Relaxed structures: Fm-3m Pt(110) on I41/amd Mg2NF(101)

4 cells of Pt(110) on 2 of Mg2NF(101), with [1-10] along [11-1]; the film is strained by +4.2% and −1.5% in the plane and −1.3% along its normal. The learned potential PET-MAD placed the film on the substrate, for up to three pairs of terminations. DFT then relaxed up to 6 Å on each side of the interface, with the rest of the substrate held and the rest of the film rigid, and the same atoms of each slab alone.

The interface (F20Mg40N20Pt36), relaxed in r2SCAN+rVV10:
116
Lattice="-2.0781 5.4084 0 -6.2342 -5.4084 0 0 0 44.8" pbc="T T F"
F -6.239 0.215 7.155
F -2.083 0.215 7.155
Mg -4.161 -0.011 7.436
Mg -2.083 5.397 7.436
N -4.16 -1.835 8.212
N -2.082 3.573 8.212
Mg -6.238 -2.114 8.292
Mg -4.16 3.295 8.292
Mg -6.237 1.613 8.838
Mg -2.081 1.613 8.838
N -6.238 -4.143 9.059
N -4.16 1.265 9.059
Mg -4.158 -0.699 9.986
Mg -2.08 4.71 9.986
F -6.236 -1.059 10.131
F -2.08 -1.059 10.131
F -4.157 -3.314 11.025
F -2.079 2.095 11.025
Mg -6.236 -3.625 11.148
Mg -4.157 1.783 11.148
N -4.157 -0.177 12.005
N -2.079 5.231 12.005
Mg -6.235 -0.516 12.147
Mg -2.079 -0.516 12.147
Mg -4.156 -2.145 12.811
Mg -2.078 3.263 12.811
N -6.234 -2.486 12.952
N -4.156 2.923 12.952
Mg -6.234 -4.45 13.77
Mg -4.156 0.958 13.77
F -6.234 0.618 13.912
F -2.078 0.618 13.912
F -4.156 -1.687 14.871
F -2.078 3.721 14.871
Mg -6.234 -2.028 15.013
Mg -4.156 3.381 15.013
N -6.234 -3.992 15.83
N -4.156 1.416 15.83
Mg -6.234 1.076 15.972
Mg -2.078 1.076 15.972
Mg -4.156 -0.548 16.648
Mg -2.078 4.86 16.648
N -6.234 -0.889 16.79
N -2.078 -0.889 16.79
Mg -6.234 -2.853 17.607
Mg -4.156 2.555 17.607
F -4.156 -3.194 17.749
F -2.078 2.215 17.749
F -4.156 -0.09 18.708
F -2.078 5.318 18.708
Mg -6.234 -0.431 18.85
Mg -2.078 -0.431 18.85
N -6.234 -2.395 19.667
N -4.156 3.013 19.667
Mg -4.156 -2.736 19.809
Mg -2.078 2.673 19.809
Mg -6.228 -4.349 20.49
Mg -4.152 1.067 20.483
N -6.226 0.692 20.644
N -2.075 0.696 20.632
Mg -6.239 -1.303 21.496
Mg -2.088 -1.299 21.502
F -4.16 -1.768 21.695
F -2.086 3.67 21.677
F -6.228 -3.66 22.492
F -4.125 1.84 22.458
Mg -2.06 1.278 22.646
Mg -6.202 1.244 22.685
N -6.246 -0.75 23.503
N -2.101 -0.689 23.514
Mg -4.179 -1.06 23.703
Mg -2.102 4.407 23.692
Mg -4.156 2.756 24.491
N -4.139 -2.978 24.636
Mg -6.227 -2.704 24.561
N -2.095 2.544 24.642
F -4.176 0.647 24.718
F -6.234 -4.771 24.836
Mg -6.348 0.351 25.243
Mg -2.288 0.507 25.224
Pt -1.794 3.307 26.675
Pt -3.586 -3.1 26.785
Pt -4.405 -0.585 27.033
Pt -0.748 0.781 27.193
Pt -2.071 -1.275 28.11
Pt -6.747 0.057 28.065
Pt -3.238 1.49 28.122
Pt -5.795 -2.542 28.233
Pt -5.561 2.144 29.49
Pt -1.905 3.527 29.465
Pt -4.493 -0.536 29.677
Pt -0.916 0.818 29.729
Pt -2.167 -1.253 30.913
Pt -6.863 0.145 30.909
Pt -3.244 1.544 30.929
Pt -5.819 -2.555 30.968
Pt -4.514 -0.527 32.326
Pt -0.877 0.825 32.326
Pt -5.553 2.177 32.326
Pt -1.916 3.529 32.326
Pt -5.812 -2.555 33.667
Pt -2.176 -1.203 33.667
Pt -6.852 0.149 33.667
Pt -3.215 1.501 33.667
Pt -4.513 -0.525 35.031
Pt -0.876 0.827 35.031
Pt -5.552 2.179 35.031
Pt -1.915 3.531 35.031
Pt -5.808 -2.55 36.515
Pt -2.171 -1.198 36.515
Pt -6.847 0.154 36.515
Pt -3.211 1.506 36.515
Pt -4.508 -0.521 37.675
Pt -0.871 0.831 37.675
Pt -5.547 2.183 37.675
Pt -1.91 3.535 37.675

The strained slab of Fm-3m Pt(110) alone (Pt36), relaxed in r2SCAN+rVV10:
36
Lattice="-2.0781 5.4084 0 -6.2342 -5.4084 0 0 0 24" pbc="T T F"
Pt -4.471 -0.531 6.674
Pt -0.834 0.82 6.674
Pt -5.51 2.174 6.674
Pt -1.874 3.528 6.674
Pt -5.771 -2.56 7.816
Pt -2.134 -1.208 7.818
Pt -6.808 0.145 7.818
Pt -3.171 1.497 7.815
Pt -4.471 -0.535 9.318
Pt -0.834 0.817 9.318
Pt -5.51 2.169 9.318
Pt -1.873 3.522 9.318
Pt -5.77 -2.564 10.627
Pt -2.133 -1.212 10.628
Pt -6.809 0.141 10.627
Pt -3.172 1.493 10.627
Pt -4.471 -0.535 12.008
Pt -0.835 0.817 12.008
Pt -5.51 2.169 12.008
Pt -1.874 3.521 12.008
Pt -5.77 -2.563 13.349
Pt -2.133 -1.211 13.349
Pt -6.809 0.141 13.349
Pt -3.172 1.493 13.349
Pt -4.47 -0.533 14.713
Pt -0.834 0.819 14.713
Pt -5.509 2.171 14.713
Pt -1.873 3.523 14.713
Pt -5.766 -2.559 16.197
Pt -2.129 -1.206 16.197
Pt -6.805 0.146 16.197
Pt -3.168 1.498 16.197
Pt -4.465 -0.529 17.357
Pt -0.829 0.823 17.357
Pt -5.504 2.175 17.357
Pt -1.868 3.527 17.357
